Relaxed structures: R-3m CuInO2(01-12) on P-3m1 HfS2(0001)

4 cells of CuInO2(01-12) on 7 of HfS2(0001), with [2-1-10] along [1-100]; the film is strained by +4.3% and −4.7% in the plane and −0.6% along its normal. The learned potential PET-MAD placed the film on the substrate, for up to three pairs of terminations. DFT then relaxed up to 6 Å on each side of the interface, with the rest of the substrate held and the rest of the film rigid, and the same atoms of each slab alone.

The interface (36 Cu, 28 Hf, 36 In, 72 O and 56 S atoms), relaxed in r2SCAN+rVV10:
228
Lattice="0 6.287 0 -12.7044 -3.1435 0 0 0 60.48" pbc="T T F"
S -10.891 -2.104 7.628
S -9.076 1.04 7.628
S -5.446 1.04 7.628
S -1.817 1.04 7.628
S -7.261 4.183 7.628
S -3.631 4.183 7.628
S -0.002 4.183 7.628
Hf -10.895 -0.014 9.064
Hf -7.265 -0.014 9.064
Hf -3.635 -0.014 9.064
Hf -9.08 3.13 9.064
Hf -5.45 3.13 9.064
Hf -1.82 3.13 9.064
Hf -0.005 6.273 9.064
S -9.078 -1.055 10.499
S -5.448 -1.055 10.499
S -10.893 2.088 10.499
S -7.263 2.088 10.499
S -3.633 2.088 10.499
S -0.003 2.088 10.499
S -1.818 5.232 10.499
S -10.889 -2.096 13.51
S -9.075 1.048 13.51
S -5.445 1.048 13.51
S -1.815 1.048 13.51
S -7.26 4.191 13.51
S -3.63 4.191 13.51
S 0 4.191 13.51
Hf -10.889 0 14.946
Hf -7.26 0 14.946
Hf -3.63 0 14.946
Hf 0 0 14.946
Hf -9.075 3.143 14.946
Hf -5.445 3.143 14.946
Hf -1.815 3.143 14.946
S -9.075 -1.048 16.381
S -5.445 -1.048 16.381
S -10.889 2.096 16.381
S -7.26 2.096 16.381
S -3.63 2.096 16.381
S 0 2.096 16.381
S -1.815 5.239 16.381
S -10.889 -2.096 19.395
S -9.075 1.048 19.395
S -5.445 1.048 19.395
S -1.815 1.048 19.395
S -7.26 4.191 19.395
S -3.63 4.191 19.395
S 0 4.191 19.395
Hf -10.889 0 20.831
Hf -7.26 0 20.831
Hf -3.63 0 20.831
Hf 0 0 20.831
Hf -9.075 3.143 20.831
Hf -5.445 3.143 20.831
Hf -1.815 3.143 20.831
S -9.075 -1.048 22.267
S -5.445 -1.048 22.267
S -10.889 2.096 22.267
S -7.26 2.096 22.267
S -3.63 2.096 22.267
S 0 2.096 22.267
S -1.815 5.239 22.267
S -10.903 -2.106 25.242
S -12.701 1.077 25.244
S -9.085 1.056 25.238
S -5.455 1.053 25.227
S -1.817 1.072 25.237
S -7.272 4.223 25.233
S -3.636 4.181 25.223
Hf -10.906 -0.007 26.65
Hf -3.634 -0.012 26.63
Hf -5.474 3.159 26.646
Hf -7.262 0.031 26.686
Hf -0.023 0.03 26.693
Hf -9.063 3.146 26.659
Hf -1.803 3.167 26.671
S -9.101 -1.034 28.082
S -5.438 -1.038 28.139
S -7.249 2.117 28.113
S -3.663 2.1 28.111
S -0.009 2.123 28.148
S -1.828 5.258 28.073
S -10.88 2.102 28.163
O -2.197 0.545 30.602
O -8.551 0.571 30.602
O -8.55 3.664 30.608
O -2.198 3.688 30.6
In -9.886 2.117 30.929
In -3.496 2.116 30.949
In -9.794 -1.026 31.006
Cu -6.779 0.582 31.004
Cu -0.427 0.578 31.005
Cu -6.78 3.661 31.002
Cu -0.427 3.662 31.001
In -3.475 5.26 31.001
O -11.315 -2.571 31.354
O -11.317 0.519 31.357
O -4.963 0.543 31.358
O -4.963 3.691 31.356
O -9.702 2.118 33.126
O -3.341 2.118 33.142
O -9.685 -1.026 33.175
O -3.341 5.261 33.168
In -11.097 -2.599 33.565
In -11.095 0.547 33.566
In -4.745 0.55 33.568
Cu -7.927 2.118 33.633
Cu -1.568 2.12 33.648
In -4.746 3.685 33.567
Cu -7.917 -1.026 33.682
Cu -1.57 5.258 33.673
O -12.488 -1.025 34.108
O -6.131 -1.026 34.111
O -12.488 2.118 34.11
O -6.144 2.118 34.107
O -10.726 -2.599 35.718
O -10.726 0.544 35.718
O -4.374 0.544 35.718
O -4.374 3.688 35.718
In -12.119 -1.024 36.273
In -5.767 -1.024 36.273
Cu -8.944 0.551 36.273
Cu -2.592 0.551 36.273
In -12.119 2.12 36.273
In -5.767 2.12 36.273
Cu -8.944 3.694 36.273
Cu -2.592 3.694 36.273
O -7.161 0.553 36.829
O -0.809 0.553 36.829
O -7.161 3.696 36.829
O -0.809 3.696 36.829
O -11.658 -1.028 38.416
O -5.306 -1.028 38.416
O -11.658 2.116 38.416
O -5.306 2.116 38.416
Cu -9.876 -1.021 38.971
In -6.698 0.548 38.971
In -0.346 0.548 38.971
Cu -9.876 2.123 38.971
Cu -3.523 2.123 38.971
In -6.698 3.691 38.971
In -0.346 3.691 38.971
Cu -3.523 5.266 38.971
O -8.093 -1.019 39.527
O -8.093 2.125 39.527
O -1.74 2.125 39.527
O -1.74 5.268 39.527
O -12.59 -2.599 41.114
O -12.59 0.544 41.114
O -6.238 0.544 41.114
O -6.238 3.688 41.114
Cu -10.807 -2.593 41.669
In -7.63 -1.024 41.669
Cu -10.807 0.551 41.669
Cu -4.455 0.551 41.669
In -7.63 2.12 41.669
In -1.278 2.12 41.669
Cu -4.455 3.694 41.669
In -1.278 5.263 41.669
O -9.024 0.553 42.225
O -2.672 0.553 42.225
O -9.024 3.696 42.225
O -2.672 3.696 42.225
O -7.169 -1.028 43.812
O -7.169 2.116 43.812
O -0.817 2.116 43.812
O -0.817 5.259 43.812
Cu -11.739 -1.021 44.367
Cu -5.387 -1.021 44.367
In -8.562 0.548 44.367
In -2.21 0.548 44.367
Cu -11.739 2.123 44.367
Cu -5.387 2.123 44.367
In -8.562 3.691 44.367
In -2.21 3.691 44.367
O -9.956 -1.019 44.923
O -9.956 2.125 44.923
O -3.604 2.125 44.923
O -3.604 5.268 44.923
O -8.101 0.544 46.51
O -1.749 0.544 46.51
O -8.101 3.688 46.51
O -1.749 3.688 46.51
Cu -12.671 -2.593 47.065
In -9.494 -1.024 47.065
Cu -12.671 0.551 47.065
Cu -6.319 0.551 47.065
In -9.494 2.12 47.065
In -3.141 2.12 47.065
Cu -6.319 3.694 47.065
In -3.141 5.263 47.065
O -10.888 -2.591 47.621
O -10.888 0.553 47.621
O -4.536 0.553 47.621
O -4.536 3.696 47.621
O -9.111 -1.022 49.22
O -9.111 2.122 49.22
O -2.759 2.122 49.22
O -2.759 5.265 49.22
Cu -7.324 -1.022 49.661
Cu -7.324 2.121 49.661
Cu -0.972 2.121 49.661
Cu -0.972 5.265 49.661
In -10.486 -2.593 49.771
In -10.486 0.55 49.771
In -4.134 0.55 49.771
In -4.134 3.694 49.771
O -11.906 -1.022 50.182
O -5.554 -1.022 50.182
O -11.906 2.122 50.182
O -5.554 2.122 50.182
O -10.27 0.549 51.99
O -3.918 0.549 51.99
O -10.27 3.692 51.99
O -3.918 3.692 51.99
In -11.779 -1.02 52.339
In -5.427 -1.02 52.339
In -11.779 2.123 52.339
In -5.427 2.123 52.339
Cu -8.43 0.55 52.351
Cu -2.078 0.55 52.351
Cu -8.43 3.693 52.351
Cu -2.078 3.693 52.351
O -6.663 0.551 52.879
O -0.311 0.551 52.879
O -6.663 3.694 52.879
O -0.311 3.694 52.879

The strained slab of R-3m CuInO2(01-12) alone (36 Cu, 36 In and 72 O atoms), relaxed in r2SCAN+rVV10:
144
Lattice="0 6.287 0 -12.7044 -3.1435 0 0 0 35.84" pbc="T T F"
O -8.546 0.547 6.713
O -2.194 0.547 6.712
O -8.547 3.691 6.713
O -2.194 3.69 6.713
Cu -6.772 0.548 7.214
Cu -0.42 0.547 7.214
Cu -6.773 3.69 7.215
Cu -0.42 3.69 7.215
In -9.779 -1.025 7.259
In -9.779 2.119 7.259
In -3.427 2.119 7.259
In -3.427 5.262 7.259
O -11.293 -2.596 7.587
O -11.293 0.547 7.588
O -4.941 0.547 7.587
O -4.941 3.691 7.587
O -9.681 -1.025 9.409
O -9.681 2.119 9.409
O -3.328 2.118 9.409
O -3.328 5.262 9.409
In -11.098 -2.597 9.815
In -11.098 0.547 9.816
In -4.746 0.547 9.815
In -4.746 3.69 9.815
Cu -7.914 -1.026 9.94
Cu -7.914 2.12 9.94
Cu -1.562 2.119 9.94
Cu -1.562 5.262 9.94
O -12.474 -1.025 10.361
O -6.122 -1.025 10.361
O -12.474 2.119 10.361
O -6.122 2.119 10.361
O -10.7 -2.599 11.967
O -10.7 0.545 11.967
O -4.348 0.545 11.967
O -4.348 3.688 11.967
In -12.092 -1.023 12.521
In -5.74 -1.023 12.521
Cu -8.917 0.552 12.522
Cu -2.565 0.552 12.522
In -12.092 2.12 12.521
In -5.74 2.12 12.521
Cu -8.917 3.695 12.522
Cu -2.565 3.695 12.522
O -7.134 0.554 13.078
O -0.782 0.554 13.078
O -7.134 3.697 13.078
O -0.782 3.697 13.078
O -11.632 -1.027 14.665
O -5.279 -1.027 14.665
O -11.632 2.117 14.665
O -5.279 2.117 14.665
Cu -9.849 -1.02 15.22
In -6.672 0.549 15.219
In -0.32 0.548 15.219
Cu -9.849 2.123 15.22
Cu -3.497 2.123 15.22
In -6.672 3.692 15.219
In -0.32 3.692 15.219
Cu -3.497 5.267 15.22
O -8.066 -1.018 15.776
O -8.066 2.125 15.776
O -1.714 2.125 15.776
O -1.714 5.269 15.776
O -12.563 -2.599 17.363
O -12.563 0.545 17.363
O -6.211 0.545 17.363
O -6.211 3.688 17.363
Cu -10.781 -2.592 17.918
In -7.604 -1.023 17.917
Cu -10.781 0.552 17.918
Cu -4.429 0.552 17.918
In -7.604 2.12 17.917
In -1.251 2.12 17.917
Cu -4.429 3.695 17.918
In -1.251 5.264 17.917
O -8.998 0.554 18.474
O -2.646 0.554 18.474
O -8.998 3.697 18.474
O -2.646 3.697 18.474
O -7.143 -1.027 20.061
O -7.143 2.117 20.061
O -0.791 2.117 20.061
O -0.791 5.26 20.061
Cu -11.713 -1.02 20.616
Cu -5.36 -1.02 20.616
In -8.535 0.548 20.616
In -2.183 0.548 20.616
Cu -11.713 2.123 20.616
Cu -5.36 2.123 20.616
In -8.535 3.692 20.616
In -2.183 3.692 20.616
O -9.929 -1.018 21.172
O -9.929 2.125 21.172
O -3.577 2.125 21.172
O -3.577 5.269 21.172
O -8.075 0.545 22.759
O -1.722 0.545 22.759
O -8.075 3.688 22.759
O -1.722 3.688 22.759
Cu -12.644 -2.592 23.314
In -9.467 -1.023 23.314
Cu -12.644 0.552 23.314
Cu -6.292 0.552 23.314
In -9.467 2.12 23.314
In -3.115 2.12 23.314
Cu -6.292 3.695 23.314
In -3.115 5.264 23.314
O -10.861 -2.59 23.87
O -10.861 0.554 23.87
O -4.509 0.554 23.87
O -4.509 3.697 23.87
O -9.085 -1.021 25.469
O -9.085 2.123 25.469
O -2.733 2.123 25.469
O -2.733 5.266 25.469
Cu -7.297 -1.022 25.91
Cu -7.297 2.122 25.91
Cu -0.945 2.122 25.91
Cu -0.945 5.265 25.91
In -10.46 0.551 26.02
In -4.108 0.551 26.02
In -10.46 3.694 26.02
In -4.108 3.694 26.02
O -11.879 -1.021 26.43
O -5.527 -1.021 26.43
O -11.879 2.122 26.43
O -5.527 2.122 26.43
O -10.243 0.549 28.239
O -3.891 0.549 28.239
O -10.243 3.693 28.239
O -3.891 3.693 28.239
In -11.752 -1.02 28.588
In -5.4 -1.02 28.588
Cu -8.403 0.55 28.6
Cu -2.051 0.55 28.6
In -11.752 2.124 28.588
In -5.4 2.124 28.588
Cu -8.403 3.694 28.6
Cu -2.051 3.694 28.6
O -6.636 0.552 29.128
O -0.284 0.552 29.128
O -6.636 3.695 29.128
O -0.284 3.695 29.128
